Relaxed crystal structures

GdCrS3 (Pnma), relaxed in PBE:
{"group": "Pnma", "cell": {"a": 7.581, "b": 3.719, "c": 12.984}, "sites": [["Gd", "4c", 0.4068, 0.25, 0.8292], ["Cr", "4c", 0.1503, 0.25, 0.0494], ["S", "4c", 0.3066, 0.25, 0.2095], ["S", "4c", 0.1609, 0.25, 0.4951], ["S", "4c", 0.0184, 0.25, 0.8866]]}

EuS (Fm-3m), relaxed in PBE:
{"group": "Fm-3m", "cell": {"a": 5.85}, "sites": [["Eu", "4a", 0, 0, 0], ["S", "4b", 0.5, 0.5, 0.5]]}

Gd2CrS4 (I-42d), relaxed in PBE:
{"group": "I-42d", "cell": {"a": 9.175, "c": 8.21}, "sites": [["Cr", "4a", 0, 0, 0], ["Gd", "8d", 0.7262, 0.25, 0.125], ["S", "16e", 0.2407, 0.0487, 0.1018]]}

Gd3CrS6 (C2/m), relaxed in PBE:
{"group": "C2/m", "cell": {"a": 11.808, "b": 3.775, "c": 9.656, "beta": 92.88}, "sites": [["Cr", "2a", 0, 0, 0], ["Gd", "2c", 0, 0, 0.5], ["Gd", "4i", 0.752, 0, 0.2195], ["S", "4i", 0.0827, 0, 0.2335], ["S", "4i", 0.3693, 0, 0.0447], ["S", "4i", 0.3509, 0, 0.4068]]}

KGd3S5 (Cmcm), relaxed in PBE:
{"group": "Cmcm", "cell": {"a": 4.035, "b": 13.376, "c": 17.526}, "sites": [["K", "4c", 0, 0.52, 0.25], ["Gd", "4a", 0, 0, 0], ["Gd", "8f", 0, 0.2687, 0.1117], ["S", "4c", 0, 0.1975, 0.25], ["S", "8f", 0, 0.363, 0.5445], ["S", "8f", 0, 0.1, 0.6341]]}

KGd2CrS5 (Cmcm), relaxed in PBE:
{"group": "Cmcm", "cell": {"a": 3.889, "b": 12.027, "c": 17.94}, "sites": [["K", "4c", 0, 0.5141, 0.25], ["Cr", "4a", 0, 0, 0], ["Gd", "8f", 0, 0.2645, 0.1068], ["S", "4c", 0, 0.2198, 0.25], ["S", "8f", 0, 0.3774, 0.5375], ["S", "8f", 0, 0.0819, 0.6211]]}

KGd3S5 (C2/m), relaxed in PBE:
{"group": "C2/m", "cell": {"a": 21.861, "b": 4.054, "c": 13.947, "beta": 124.72}, "sites": [["K", "4i", 0.2536, 0, 0.8004], ["Gd", "2a", 0, 0, 0], ["Gd", "2c", 0, 0, 0.5], ["Gd", "4i", 0.453, 0, 0.2015], ["Gd", "4i", 0.659, 0, 0.3955], ["S", "4i", 0.5635, 0, 0.1571], ["S", "4i", 0.0576, 0, 0.3666], ["S", "4i", 0.5932, 0, 0.6543], ["S", "4i", 0.1135, 0, 0.956], ["S", "4i", 0.2338, 0, 0.3737]]}
